Relaxed structures from a DFT study of an O vacancy near the interface of SiO2 on 4H-SiC(11-20)

They can include metastable forms and reference structures, such as a clean host or a free molecule. Learned potentials proposed many of the starting structures, and made any amorphous part.

A periodic cell (C80H4O56Si106, charge +1, net moment 1 μB), relaxed in r2SCAN:
246
Lattice="10.6618 0 0 0 10.0772 0 0.455 0.5969 26.1351" pbc="T T T"
C 8.095 2.139 0.517
Si 2.796 0.189 0.605
C 2.829 2.116 0.565
C 4.539 7.121 0.634
C 6.405 9.554 0.629
Si 8.11 0.238 0.702
Si 4.564 5.236 0.723
C 10.03 7.25 0.676
Si 6.332 7.659 0.663
C 1.073 9.54 0.727
Si 1.02 2.662 0.76
Si 6.324 2.754 0.77
C 0.926 4.556 0.767
C 6.327 4.628 0.802
Si 9.912 5.376 0.759
Si 1.156 7.693 0.852
Si 9.02 2.749 2.125
Si 0.121 0.189 2.209
Si 5.444 0.173 2.173
Si 3.699 2.693 2.178
C 3.682 4.578 2.24
C 7.262 7.131 2.217
Si 3.707 7.74 2.231
Si 9.04 7.79 2.2
C 3.667 9.643 2.188
C 9.009 9.677 2.218
C 0.122 2.074 2.254
C 5.462 2.06 2.263
C 9.023 4.642 2.253
Si 1.907 5.185 2.276
Si 7.244 5.246 2.295
C 1.968 7.057 2.345
Si 2.801 0.18 3.744
C 2.798 2.073 3.738
C 8.139 2.099 3.718
C 6.357 9.628 3.735
Si 8.13 0.205 3.754
Si 1.016 2.691 3.788
Si 6.356 2.694 3.783
C 1.017 4.573 3.811
C 6.351 4.585 3.808
Si 4.578 5.212 3.777
Si 9.91 5.224 3.791
C 4.606 7.113 3.762
C 9.913 7.127 3.761
Si 1.034 7.731 3.807
Si 6.378 7.744 3.761
C 1.027 9.621 3.756
Si 0.141 0.169 5.305
Si 5.471 0.169 5.295
C 0.138 2.061 5.326
C 5.473 2.062 5.322
Si 3.693 2.685 5.291
Si 9.025 2.695 5.288
C 3.693 4.575 5.318
C 9.025 4.583 5.326
Si 1.918 5.205 5.33
Si 7.248 5.21 5.328
C 1.924 7.101 5.339
C 7.256 7.107 5.308
Si 3.703 7.727 5.301
Si 9.028 7.736 5.303
C 3.694 9.616 5.297
C 9.02 9.626 5.301
Si 2.811 0.159 6.845
Si 8.14 0.164 6.846
C 2.81 2.054 6.843
C 8.141 2.058 6.843
Si 4.589 5.197 6.85
C 4.592 7.093 6.842
C 9.922 7.099 6.849
Si 6.368 7.72 6.843
Si 1.031 2.677 6.861
Si 6.362 2.677 6.858
C 1.034 4.566 6.871
C 6.364 4.567 6.868
Si 9.921 5.202 6.854
Si 1.038 7.719 6.864
C 1.032 9.608 6.856
C 6.362 9.608 6.853
C 0.146 2.047 8.414
C 5.478 2.044 8.408
Si 3.699 2.665 8.382
Si 9.032 2.671 8.386
C 3.705 4.555 8.395
C 9.037 4.56 8.395
Si 1.93 5.189 8.4
Si 7.261 5.19 8.391
C 1.932 7.086 8.403
C 7.263 7.086 8.385
Si 3.708 7.707 8.377
Si 9.039 7.712 8.386
C 3.702 9.595 8.399
C 9.03 9.601 8.396
Si 0.148 10.231 8.399
Si 5.478 10.227 8.405
C 2.812 2.029 9.925
C 8.145 2.036 9.939
Si 6.368 2.651 9.945
C 1.049 4.55 9.95
C 6.377 4.543 9.939
Si 4.602 5.176 9.922
Si 9.937 5.182 9.919
C 4.607 7.07 9.909
C 9.939 7.077 9.928
Si 1.05 7.703 9.938
Si 6.383 7.701 9.917
Si 2.817 10.214 9.943
Si 8.148 10.218 9.939
Si 1.037 2.662 9.954
C 1.037 9.594 9.952
C 6.368 9.589 9.972
Si 3.698 2.637 11.45
Si 7.281 5.171 11.448
Si 3.724 7.677 11.434
C 5.471 2.017 11.501
C 10.806 2.045 11.527
Si 9.032 2.65 11.471
C 3.72 4.522 11.466
C 9.058 4.543 11.465
Si 1.953 5.175 11.476
C 1.951 7.068 11.477
C 7.294 7.073 11.45
Si 9.072 7.699 11.466
C 3.708 9.564 11.507
C 9.035 9.585 11.486
Si 5.471 10.206 11.533
Si 10.82 10.222 11.497
C 4.667 6.998 12.917
C 2.782 1.988 12.953
C 8.116 1.993 13.014
Si 6.356 2.605 13.044
C 6.388 4.487 13.014
Si 4.613 5.117 12.994
Si 9.992 5.186 12.963
C 9.983 7.068 13.018
Si 1.1 7.707 13.03
Si 6.397 7.705 12.958
C 1.048 9.579 13.044
Si 8.118 10.174 13.026
Si 1.056 2.676 13.07
C 1.114 4.578 13.059
C 6.336 9.588 13.139
Si 2.827 10.187 13.059
Si 7.393 5.187 14.364
C 7.321 7.034 14.422
Si 3.865 7.652 14.406
Si 3.606 2.543 14.469
Si 9.024 2.649 14.454
C 9.094 4.528 14.489
Si 9.058 7.649 14.539
C 9.023 9.498 14.505
Si 10.739 10.165 14.536
C 5.414 2.021 14.63
C 10.768 1.982 14.588
C 3.739 4.458 14.578
Si 2.009 5.295 14.601
C 2.091 7.179 14.57
C 3.807 9.485 14.633
Si 5.544 10.198 14.851
H 8.541 9.873 15.416
H 2.942 2.072 15.704
O 4.732 7.135 15.73
O 5.655 2.821 15.849
O 0.994 5.024 15.843
O 6.406 5.179 15.862
Si 10.051 5.262 15.936
Si 6.313 6.904 15.914
O 9.699 6.863 15.876
O 0.604 9.445 15.898
O 3.104 9.388 15.93
O 8.514 2.27 15.985
O 0.404 2.401 15.981
Si 4.934 4.292 15.981
Si 1.794 8.355 16.043
O 6.262 9.72 16.327
Si 9.76 2.748 16.948
O 9.628 4.368 17.226
O 6.899 7.397 17.303
O 4.323 4.738 17.373
O 1.585 7.608 17.454
Si 6.576 8.926 17.8
O 9.819 2.009 18.342
O 5.22 8.801 18.655
O 7.878 9.289 18.727
Si 4.364 4.539 18.98
Si 1.254 8.002 19.005
O 10.525 8.843 19.049
O 3.78 3.091 19.28
O 5.897 4.64 19.428
O 2.581 8.796 19.465
O 3.465 5.665 19.682
O 4.156 0.67 19.832
Si 9.205 2.195 19.832
O 7.739 2.844 19.757
Si 4.119 9.152 19.796
Si 9.153 9.292 19.807
O 1.12 6.708 19.979
O 1.714 1.906 20.292
Si 3.332 1.942 20.304
O 9.185 0.706 20.412
Si 6.854 3.942 20.534
O 10.117 3.132 20.756
Si 2.254 5.84 20.76
O 1.657 4.423 21.231
O 7.739 5.121 21.176
O 9.127 8.428 21.185
O 4.525 8.507 21.214
Si 0.962 2.956 21.287
O 6.009 3.279 21.716
Si 7.091 6.512 21.714
O 3.689 2.211 21.847
O 2.894 6.611 22.037
O 5.546 6.309 22.239
Si 4.306 7.36 22.345
Si 5.053 2.413 22.671
O 1.01 2.332 22.781
Si 8.81 8.415 22.794
O 5.776 1.026 23.019
O 8.055 6.984 22.953
O 7.799 9.598 23.172
O 4.334 7.998 23.827
O 10.097 8.46 23.803
Si 7.072 0.729 23.945
O 8.016 2.052 23.93
O 4.655 3.143 24.037
O 10.018 3.77 24.033
Si 0.847 3.156 24.16
O 2.221 4.039 24.314
O 7.571 4.58 24.427
Si 8.619 3.321 24.741
Si 3.638 3.747 25.118
Si 3.942 8.389 25.342
Si 10.287 9.029 25.322
O 6.415 10.533 25.422
Si 7.76 5.827 25.483
O 7.454 7.454 25.485
O 0.961 9.991 25.493
O 3.852 10.024 25.462
O 9.13 10.149 25.508
O 0.756 2.481 25.632
O 4.255 5.191 25.553
O 9.37 5.66 25.659
O 2.462 7.766 25.673
H 6 2.909 25.754
H 1.912 5.554 26.037

A periodic cell (C80H4O56Si106, charge +2), relaxed in r2SCAN:
246
Lattice="10.6618 0 0 0 10.0772 0 0.455 0.5969 26.1351" pbc="T T T"
C 2.797 2.132 0.55
C 8.071 2.165 0.494
Si 2.776 0.201 0.591
C 4.519 7.144 0.626
C 9.995 7.261 0.618
C 6.384 9.585 0.636
Si 8.092 0.242 0.692
Si 0.992 2.681 0.745
C 0.903 4.573 0.742
Si 4.527 5.263 0.713
Si 9.89 5.384 0.734
Si 6.298 7.703 0.693
C 1.05 9.555 0.707
Si 6.294 2.769 0.759
C 6.303 4.641 0.769
Si 1.133 7.705 0.818
Si 9.011 2.773 2.128
Si 0.108 0.203 2.198
Si 5.42 0.193 2.175
C 0.102 2.09 2.237
C 5.438 2.081 2.241
Si 3.67 2.712 2.169
C 3.66 4.596 2.224
C 9.003 4.663 2.231
C 7.241 7.147 2.212
Si 3.68 7.759 2.224
Si 9.023 7.803 2.176
C 3.647 9.662 2.173
C 8.994 9.693 2.197
Si 1.882 5.204 2.263
Si 7.224 5.263 2.291
C 1.94 7.075 2.317
Si 2.783 0.196 3.738
Si 8.114 0.218 3.745
C 2.78 2.089 3.725
C 8.12 2.114 3.696
C 4.585 7.13 3.748
C 9.895 7.144 3.735
C 1.01 9.636 3.74
C 6.34 9.645 3.723
Si 0.999 2.707 3.78
Si 6.336 2.71 3.773
C 0.999 4.589 3.793
C 6.33 4.6 3.789
Si 4.555 5.23 3.77
Si 9.894 5.243 3.78
Si 1.016 7.747 3.793
Si 6.356 7.761 3.762
Si 0.126 0.183 5.298
Si 5.455 0.183 5.291
C 0.123 2.074 5.311
C 5.457 2.076 5.306
Si 3.677 2.699 5.285
Si 9.012 2.709 5.279
C 3.677 4.589 5.305
C 9.009 4.597 5.307
Si 1.901 5.219 5.321
Si 7.232 5.225 5.319
C 1.907 7.115 5.32
C 7.239 7.12 5.296
Si 3.684 7.741 5.295
Si 9.012 7.75 5.291
C 3.678 9.63 5.284
C 9.005 9.64 5.284
Si 2.798 0.171 6.839
Si 8.128 0.175 6.838
C 2.797 2.065 6.831
C 8.128 2.07 6.827
Si 6.35 2.689 6.848
Si 4.574 5.21 6.843
Si 9.907 5.214 6.844
C 4.578 7.105 6.829
C 9.908 7.11 6.831
Si 6.354 7.731 6.837
C 1.019 9.619 6.842
C 6.35 9.62 6.84
Si 1.018 2.689 6.854
C 1.02 4.578 6.858
C 6.35 4.579 6.852
Si 1.024 7.731 6.854
C 5.468 2.053 8.393
C 10.798 2.057 8.402
Si 3.689 2.675 8.375
Si 9.022 2.68 8.377
C 3.694 4.564 8.384
C 9.026 4.57 8.381
Si 1.919 5.199 8.393
Si 7.25 5.2 8.381
C 1.919 7.095 8.39
C 7.251 7.096 8.371
Si 3.696 7.716 8.371
Si 9.027 7.721 8.376
C 3.691 9.604 8.387
C 9.02 9.61 8.381
Si 5.467 10.236 8.397
Si 10.799 10.24 8.392
C 2.804 2.037 9.915
C 8.138 2.043 9.925
Si 1.03 2.669 9.947
Si 6.36 2.658 9.934
C 1.042 4.557 9.941
C 6.369 4.551 9.926
Si 4.593 5.183 9.916
Si 9.929 5.19 9.91
C 4.598 7.077 9.898
C 9.93 7.084 9.915
Si 1.041 7.71 9.931
Si 6.374 7.708 9.909
C 1.028 9.601 9.942
Si 2.808 10.221 9.937
Si 8.141 10.225 9.93
C 6.36 9.595 9.958
Si 3.693 2.642 11.443
Si 7.275 5.176 11.438
C 7.287 7.077 11.438
Si 3.716 7.682 11.429
C 5.466 2.021 11.485
C 10.802 2.05 11.518
Si 9.028 2.655 11.46
C 3.714 4.527 11.461
C 9.052 4.548 11.454
Si 1.948 5.181 11.472
C 1.944 7.074 11.47
Si 9.066 7.704 11.458
C 3.702 9.569 11.497
C 9.031 9.589 11.474
Si 5.465 10.211 11.521
Si 10.815 10.227 11.492
C 2.779 1.992 12.946
C 4.66 7.001 12.912
Si 6.392 7.707 12.948
C 8.112 1.995 12.999
Si 6.353 2.607 13.027
C 6.384 4.489 13.003
Si 4.609 5.12 12.993
Si 9.991 5.189 12.956
C 9.978 7.071 13.01
Si 1.096 7.71 13.029
C 1.045 9.582 13.04
Si 8.117 10.176 13.016
Si 1.053 2.679 13.064
C 1.113 4.582 13.056
C 6.334 9.59 13.122
Si 2.825 10.19 13.053
Si 9.021 2.648 14.439
Si 7.394 5.189 14.351
C 7.317 7.036 14.411
Si 3.861 7.652 14.404
Si 3.606 2.543 14.464
C 9.093 4.527 14.479
Si 9.054 7.65 14.533
C 9.022 9.499 14.497
Si 10.739 10.162 14.535
C 5.416 2.018 14.608
C 10.765 1.98 14.58
C 3.74 4.458 14.59
Si 2.006 5.297 14.605
C 2.087 7.182 14.577
C 3.808 9.486 14.627
Si 5.548 10.199 14.825
H 8.537 9.878 15.405
H 2.948 2.062 15.699
O 4.727 7.13 15.729
O 5.679 2.809 15.825
O 0.989 5.025 15.846
O 6.415 5.179 15.852
Si 10.044 5.259 15.931
Si 6.31 6.903 15.904
O 9.692 6.861 15.872
O 0.6 9.44 15.901
O 3.108 9.4 15.924
O 8.507 2.266 15.968
O 0.399 2.402 15.973
Si 4.958 4.274 15.977
Si 1.802 8.363 16.054
O 6.288 9.726 16.295
Si 9.75 2.741 16.93
O 9.621 4.359 17.222
O 6.895 7.4 17.294
O 4.418 4.662 17.417
O 1.636 7.638 17.489
Si 6.623 8.947 17.759
O 9.792 1.979 18.317
O 5.291 8.892 18.657
O 7.955 9.292 18.656
Si 4.473 4.447 19.014
Si 1.346 7.982 19.057
O 10.607 8.811 19.143
O 4.007 2.946 19.318
O 5.984 4.679 19.531
O 2.701 8.73 19.54
O 3.5 5.519 19.692
Si 9.232 2.154 19.82
O 7.759 2.803 19.817
Si 9.18 9.263 19.783
Si 4.244 9.059 19.879
O 1.226 6.691 20.041
O 4.233 0.553 20.166
O 1.785 1.903 20.261
O 9.237 0.67 20.418
Si 3.402 1.889 20.367
Si 6.894 3.896 20.607
O 10.163 3.103 20.712
Si 2.337 5.775 20.794
O 8.969 8.378 21.136
O 4.775 8.226 21.168
Si 0.999 2.925 21.261
O 1.665 4.398 21.279
O 7.809 4.951 21.442
O 5.998 3.251 21.768
O 3.631 2.294 21.912
O 3.069 6.469 22.073
Si 4.467 7.226 22.41
O 5.703 6.154 22.571
Si 5.008 2.409 22.712
Si 7.251 5.731 22.723
Si 8.782 8.434 22.747
O 0.977 2.3 22.766
O 5.707 1.005 23.042
O 8.184 6.968 23.07
O 7.745 9.589 23.169
O 10.095 8.566 23.726
O 4.382 8.012 23.821
Si 7.019 0.721 23.943
O 7.916 2.113 23.911
O 9.975 3.77 23.971
Si 0.835 3.157 24.121
O 4.67 3.172 24.075
O 7.489 4.846 24.2
O 2.204 4.038 24.282
Si 8.661 3.258 24.759
Si 3.608 3.768 25.119
Si 3.935 8.409 25.323
Si 10.27 9.075 25.268
O 3.837 10.045 25.442
O 6.392 10.562 25.432
O 4.219 5.221 25.54
Si 7.738 5.92 25.532
O 7.453 7.524 25.51
O 0.938 10.033 25.471
O 9.103 10.195 25.471
O 0.697 2.527 25.608
O 9.319 5.595 25.641
O 2.448 7.79 25.636
H 6.014 2.955 25.704
H 1.891 5.573 26.014

A periodic cell (C80H4O56Si106), relaxed in r2SCAN:
246
Lattice="10.6618 0 0 0 10.0772 0 0.455 0.5969 26.1351" pbc="T T T"
C 8.106 2.143 0.525
Si 2.804 0.186 0.603
C 2.84 2.114 0.566
C 4.545 7.122 0.633
C 6.411 9.561 0.623
Si 8.116 0.244 0.708
Si 4.575 5.239 0.715
C 10.041 7.251 0.703
Si 6.338 7.666 0.655
C 1.082 9.54 0.738
Si 1.031 2.661 0.757
Si 6.336 2.765 0.76
C 0.93 4.556 0.769
C 6.338 4.64 0.785
Si 9.914 5.381 0.755
Si 1.165 7.695 0.86
Si 9.026 2.751 2.123
Si 0.126 0.191 2.211
Si 5.452 0.177 2.166
Si 3.708 2.695 2.172
C 3.69 4.579 2.239
C 7.268 7.136 2.219
Si 3.716 7.74 2.226
Si 9.046 7.793 2.208
C 3.675 9.644 2.191
C 9.014 9.68 2.229
C 0.129 2.076 2.256
C 5.47 2.066 2.26
C 9.028 4.643 2.254
Si 1.913 5.186 2.273
Si 7.248 5.25 2.281
C 1.978 7.057 2.354
Si 2.807 0.181 3.742
C 2.804 2.074 3.739
C 8.144 2.101 3.723
C 6.361 9.631 3.737
Si 8.134 0.207 3.757
Si 1.021 2.692 3.786
Si 6.361 2.697 3.778
C 1.022 4.574 3.812
C 6.356 4.588 3.804
Si 4.583 5.213 3.773
Si 9.914 5.226 3.789
C 4.612 7.115 3.764
C 9.918 7.128 3.771
Si 1.039 7.731 3.809
Si 6.383 7.746 3.758
C 1.033 9.622 3.761
Si 0.144 0.17 5.306
Si 5.474 0.17 5.293
C 0.141 2.061 5.328
C 5.476 2.064 5.322
Si 3.696 2.686 5.289
Si 9.028 2.695 5.288
C 3.697 4.576 5.318
C 9.028 4.583 5.327
Si 1.921 5.205 5.329
Si 7.251 5.211 5.324
C 1.928 7.101 5.344
C 7.259 7.108 5.311
Si 3.707 7.727 5.3
Si 9.031 7.736 5.307
C 3.697 9.616 5.299
C 9.023 9.627 5.308
Si 2.813 0.159 6.845
Si 8.142 0.164 6.848
C 2.811 2.054 6.843
C 8.142 2.059 6.846
Si 4.59 5.197 6.849
C 4.594 7.093 6.844
Si 6.37 7.72 6.843
Si 1.032 2.677 6.862
Si 6.363 2.677 6.857
C 1.035 4.566 6.873
C 6.366 4.567 6.867
Si 9.922 5.202 6.854
C 9.924 7.099 6.854
Si 1.04 7.719 6.866
C 1.034 9.608 6.859
C 6.364 9.608 6.855
C 0.146 2.047 8.416
C 5.478 2.043 8.409
Si 3.699 2.664 8.383
Si 9.031 2.67 8.389
C 3.705 4.554 8.395
C 9.037 4.559 8.397
Si 1.93 5.188 8.401
Si 7.261 5.189 8.391
C 1.932 7.085 8.406
C 7.263 7.086 8.387
Si 3.709 7.706 8.378
Si 9.039 7.711 8.389
C 3.702 9.594 8.401
C 9.03 9.6 8.399
Si 0.148 10.23 8.401
Si 5.478 10.226 8.406
C 2.81 2.028 9.926
C 8.143 2.035 9.941
Si 6.366 2.649 9.948
C 6.376 4.542 9.94
Si 4.6 5.174 9.924
Si 9.935 5.181 9.922
C 4.606 7.069 9.91
C 9.937 7.076 9.932
Si 1.049 7.701 9.941
Si 6.382 7.7 9.92
Si 2.816 10.212 9.946
Si 8.146 10.216 9.943
Si 1.035 2.66 9.956
C 1.048 4.548 9.95
C 1.035 9.593 9.954
C 6.366 9.587 9.974
Si 3.721 7.675 11.437
C 5.469 2.014 11.503
C 10.803 2.043 11.529
Si 3.695 2.634 11.453
Si 9.029 2.648 11.476
C 3.717 4.52 11.466
C 9.055 4.541 11.466
Si 1.95 5.173 11.479
Si 7.277 5.168 11.452
C 1.948 7.067 11.479
C 7.29 7.07 11.453
Si 9.069 7.697 11.47
C 3.705 9.562 11.508
C 9.032 9.583 11.489
Si 5.469 10.203 11.538
Si 10.816 10.22 11.5
C 4.662 6.995 12.917
C 2.778 1.985 12.953
C 8.112 1.991 13.017
C 6.384 4.484 13.014
Si 4.609 5.113 12.998
Si 9.987 5.184 12.967
C 9.977 7.066 13.019
Si 1.095 7.704 13.034
Si 6.393 7.702 12.964
C 1.042 9.577 13.044
Si 8.112 10.171 13.032
Si 6.351 2.6 13.05
Si 1.051 2.674 13.075
C 1.109 4.575 13.058
C 6.33 9.585 13.141
Si 2.822 10.184 13.064
Si 7.385 5.186 14.371
C 7.314 7.032 14.426
Si 3.856 7.648 14.407
Si 3.603 2.539 14.472
Si 9.02 2.648 14.462
C 9.088 4.527 14.488
Si 9.05 7.647 14.545
C 9.018 9.496 14.508
Si 10.734 10.163 14.54
C 5.409 2.013 14.635
C 10.763 1.98 14.593
C 3.734 4.452 14.576
Si 2.005 5.291 14.602
C 2.083 7.174 14.569
C 3.797 9.481 14.634
Si 5.539 10.185 14.872
H 8.535 9.866 15.421
H 2.932 2.067 15.702
O 4.72 7.122 15.721
O 0.988 5.014 15.837
O 5.646 2.818 15.852
O 6.397 5.174 15.856
Si 10.045 5.258 15.94
Si 6.301 6.905 15.924
O 9.697 6.859 15.872
O 0.602 9.441 15.893
O 3.097 9.376 15.93
O 8.509 2.269 15.988
O 0.394 2.396 15.986
Si 4.925 4.29 15.99
Si 1.784 8.343 16.055
O 6.246 9.684 16.326
Si 9.751 2.742 16.964
O 9.62 4.366 17.223
O 6.878 7.374 17.316
O 4.301 4.749 17.365
O 1.555 7.585 17.45
Si 6.556 8.895 17.846
O 9.82 2.014 18.356
O 5.166 8.785 18.641
O 7.865 9.288 18.716
Si 4.34 4.544 18.982
Si 1.21 8.011 19.005
O 10.467 8.824 19.005
O 3.717 3.103 19.245
O 5.865 4.613 19.415
O 2.531 8.844 19.41
O 7.729 2.889 19.74
O 3.43 5.671 19.664
O 4.145 0.686 19.785
Si 9.16 2.183 19.839
Si 4.071 9.165 19.786
Si 9.12 9.243 19.855
O 1.111 6.725 19.99
O 1.712 1.888 20.311
Si 3.33 1.95 20.288
O 9.086 0.693 20.386
Si 6.877 4.016 20.544
O 10.098 3.082 20.782
Si 2.239 5.843 20.767
O 7.745 5.204 21.114
O 1.628 4.418 21.216
O 4.394 8.565 21.233
Si 0.95 2.944 21.287
O 9.406 8.515 21.284
Si 7.11 6.745 21.427
O 6.057 3.304 21.73
O 3.73 2.229 21.819
O 2.895 6.582 22.048
O 5.575 6.363 22.142
Si 4.325 7.346 22.315
Si 5.093 2.427 22.65
O 1.026 2.331 22.79
Si 8.841 8.374 22.806
O 8.038 6.989 22.883
O 5.808 1.034 23.009
O 7.866 9.604 23.194
O 4.328 7.977 23.822
Si 7.103 0.719 23.929
O 8.047 2.044 23.943
O 10.103 8.397 23.87
O 4.662 3.121 24.035
O 10.039 3.781 24.05
Si 0.861 3.156 24.161
O 2.231 4.042 24.325
O 7.579 4.564 24.431
Si 8.633 3.322 24.735
Si 3.655 3.741 25.106
Si 3.947 8.379 25.323
Si 10.295 9.017 25.342
Si 7.767 5.845 25.436
O 6.431 10.541 25.416
O 7.462 7.473 25.482
O 0.976 9.977 25.507
O 3.858 10.018 25.465
O 9.157 10.154 25.534
O 0.771 2.473 25.633
O 4.263 5.185 25.556
O 9.375 5.679 25.655
O 2.469 7.76 25.689
H 6.008 2.905 25.754
H 1.916 5.552 26.037

A periodic cell (C80H4O56Si106), relaxed in r2SCAN:
246
Lattice="10.6618 0 0 0 10.0772 0 0.455 0.5969 26.1351" pbc="T T T"
C 8.12 2.114 0.527
Si 2.818 0.135 0.603
C 2.844 2.064 0.576
C 6.427 9.52 0.599
Si 8.131 0.208 0.71
Si 4.585 5.181 0.731
C 4.566 7.067 0.665
Si 6.355 7.621 0.653
C 1.095 9.496 0.741
Si 1.038 2.622 0.772
Si 6.346 2.718 0.772
C 0.946 4.517 0.784
C 6.349 4.588 0.822
Si 9.933 5.339 0.798
C 10.062 7.205 0.754
Si 1.187 7.654 0.884
Si 9.035 2.72 2.143
Si 5.458 0.141 2.157
Si 0.138 0.159 2.219
Si 3.712 2.656 2.184
C 3.697 4.541 2.246
C 7.28 7.102 2.218
Si 9.058 7.762 2.24
C 3.684 9.607 2.189
C 9.024 9.65 2.229
C 0.136 2.043 2.264
C 5.476 2.029 2.259
C 9.039 4.61 2.279
Si 1.924 5.152 2.293
Si 7.262 5.216 2.313
Si 3.731 7.703 2.252
C 1.995 7.023 2.372
Si 2.813 0.156 3.747
C 2.808 2.048 3.741
C 8.147 2.078 3.726
C 6.367 9.607 3.724
Si 8.14 0.185 3.762
Si 1.026 2.669 3.798
Si 6.365 2.672 3.787
C 1.029 4.551 3.823
C 6.362 4.564 3.818
Si 4.59 5.189 3.788
Si 9.923 5.203 3.815
C 4.623 7.089 3.779
C 9.926 7.105 3.791
Si 1.048 7.708 3.826
Si 6.39 7.723 3.767
C 1.039 9.598 3.763
Si 0.146 0.157 5.312
Si 5.476 0.157 5.289
C 0.142 2.048 5.33
C 5.477 2.05 5.321
Si 3.698 2.672 5.297
Si 9.03 2.683 5.299
C 3.7 4.563 5.323
C 9.031 4.57 5.339
Si 1.925 5.192 5.345
Si 7.255 5.198 5.343
C 7.264 7.095 5.315
Si 3.712 7.713 5.314
Si 9.036 7.724 5.324
C 3.7 9.602 5.294
C 9.025 9.615 5.305
C 1.933 7.088 5.353
Si 2.811 0.156 6.843
Si 8.14 0.162 6.849
C 2.809 2.051 6.839
C 8.139 2.056 6.845
C 4.596 7.09 6.85
C 6.363 9.605 6.84
Si 1.03 2.675 6.869
Si 6.362 2.676 6.863
C 1.035 4.564 6.879
C 6.366 4.566 6.874
Si 4.591 5.195 6.861
Si 9.922 5.199 6.871
C 9.925 7.096 6.863
Si 1.041 7.716 6.876
Si 6.371 7.717 6.853
C 1.033 9.605 6.856
C 5.472 2.052 8.404
C 10.801 2.054 8.413
Si 3.694 2.674 8.384
Si 9.025 2.679 8.395
C 3.702 4.563 8.398
C 9.033 4.568 8.403
Si 1.927 5.196 8.413
Si 7.258 5.198 8.408
C 1.93 7.092 8.409
C 7.261 7.094 8.394
Si 3.707 7.713 8.387
Si 9.036 7.719 8.4
C 3.697 9.602 8.386
C 9.026 9.608 8.391
Si 5.473 10.234 8.39
Si 10.803 10.238 8.399
C 2.801 2.046 9.914
C 8.132 2.054 9.936
C 6.372 4.565 9.947
Si 4.595 5.192 9.935
Si 9.927 5.198 9.935
C 4.602 7.086 9.914
C 9.932 7.094 9.935
Si 1.043 7.718 9.945
Si 6.377 7.717 9.934
C 1.025 9.61 9.943
C 6.357 9.607 9.936
Si 2.804 10.23 9.93
Si 8.135 10.236 9.932
Si 1.026 2.678 9.96
Si 6.356 2.676 9.953
C 1.04 4.566 9.953
Si 3.681 2.667 11.447
Si 3.716 7.701 11.446
C 5.458 2.055 11.5
C 10.785 2.069 11.522
Si 9.014 2.68 11.476
C 3.707 4.55 11.467
C 9.045 4.568 11.469
Si 1.94 5.199 11.489
Si 7.268 5.196 11.482
C 1.939 7.093 11.475
C 7.288 7.095 11.469
Si 9.06 7.725 11.477
C 3.69 9.591 11.472
C 9.017 9.612 11.471
Si 5.455 10.239 11.48
Si 10.794 10.246 11.489
C 2.748 2.02 12.926
C 4.659 7.025 12.92
C 8.096 2.037 13.011
C 6.39 4.56 13.037
Si 4.608 5.148 13.009
Si 9.959 5.221 12.985
C 9.959 7.104 13.024
Si 1.081 7.732 13.029
Si 6.394 7.728 12.991
C 1.01 9.608 13.027
C 6.316 9.619 13.021
Si 2.779 10.218 13.01
Si 8.094 10.217 13.007
Si 1.03 2.713 13.072
Si 6.341 2.676 13.063
C 1.089 4.61 13.06
Si 3.867 7.665 14.422
Si 3.576 2.578 14.452
Si 8.987 2.721 14.458
C 9.048 4.602 14.496
Si 7.297 5.29 14.52
C 2.083 7.194 14.548
C 3.733 9.507 14.509
C 8.998 9.549 14.488
Si 10.709 10.207 14.53
C 5.365 2.024 14.599
C 10.733 2.027 14.595
C 3.729 4.484 14.577
Si 2.001 5.314 14.607
C 7.266 7.15 14.552
Si 9.026 7.694 14.554
Si 5.464 10.2 14.628
H 8.505 9.928 15.391
H 2.867 2.074 15.643
O 0.974 5.045 15.839
O 4.756 7.235 15.762
O 3.066 9.458 15.834
O 5.449 2.695 15.912
O 6.44 4.986 15.878
Si 10.03 5.308 15.931
O 9.715 6.918 15.877
O 6.201 9.432 15.893
O 0.57 9.455 15.883
O 8.468 2.331 15.983
O 0.358 2.428 15.999
Si 4.975 4.295 15.98
Si 1.788 8.388 15.981
Si 6.289 7.782 16.054
Si 9.708 2.802 16.951
O 9.614 4.421 17.236
O 4.278 4.705 17.363
O 1.652 7.582 17.367
O 6.857 7.411 17.545
O 9.739 2.063 18.35
Si 4.409 4.344 18.919
Si 1.675 7.833 18.961
Si 7.112 7.878 19.12
O 8.573 8.617 19.137
O 3.71 2.936 19.163
O 5.968 4.277 19.289
O 3.225 8.164 19.253
O 0.571 8.973 19.293
O 5.847 8.87 19.392
O 3.911 0.484 19.567
O 3.681 5.43 19.84
Si 9.276 2.115 19.893
O 1.335 6.535 19.883
Si 4.349 9.079 19.942
O 7.745 2.562 20.049
Si 9.811 9.181 20.036
Si 3.293 1.798 20.199
O 1.684 1.84 20.326
O 9.492 0.627 20.416
Si 6.857 3.803 20.55
O 10.154 3.135 20.78
Si 2.409 5.715 20.794
O 7.72 5.088 20.983
Si 7.129 6.581 21.222
Si 0.989 2.914 21.322
O 1.741 4.348 21.322
O 9.919 8.49 21.483
O 4.301 8.81 21.535
O 3.814 1.974 21.713
O 5.955 3.387 21.81
O 5.608 6.556 21.833
O 2.978 6.566 22.056
Si 4.335 7.416 22.358
O 8.029 7.134 22.469
Si 5.082 2.318 22.634
O 1.038 2.28 22.818
Si 8.995 8.381 22.798
O 5.938 0.996 22.946
O 8.027 9.627 23.123
Si 7.208 0.697 23.908
O 8.112 2.044 23.938
O 4.453 7.795 23.925
O 4.574 2.944 24.022
O 10.049 8.184 24.019
O 10.071 3.788 24.059
Si 0.879 3.129 24.179
O 2.243 4.018 24.346
O 7.615 4.573 24.426
Si 8.672 3.32 24.755
Si 3.66 3.667 25.122
Si 3.982 8.311 25.377
Si 10.294 8.943 25.418
O 6.489 10.481 25.362
O 4.329 5.095 25.545
Si 7.776 5.787 25.515
O 7.455 7.407 25.452
O 0.974 9.913 25.512
O 3.888 9.953 25.468
O 9.168 10.105 25.533
O 0.776 2.436 25.642
H 6.034 2.879 25.74
O 9.384 5.636 25.701
O 2.489 7.713 25.704
H 1.925 5.516 26.05
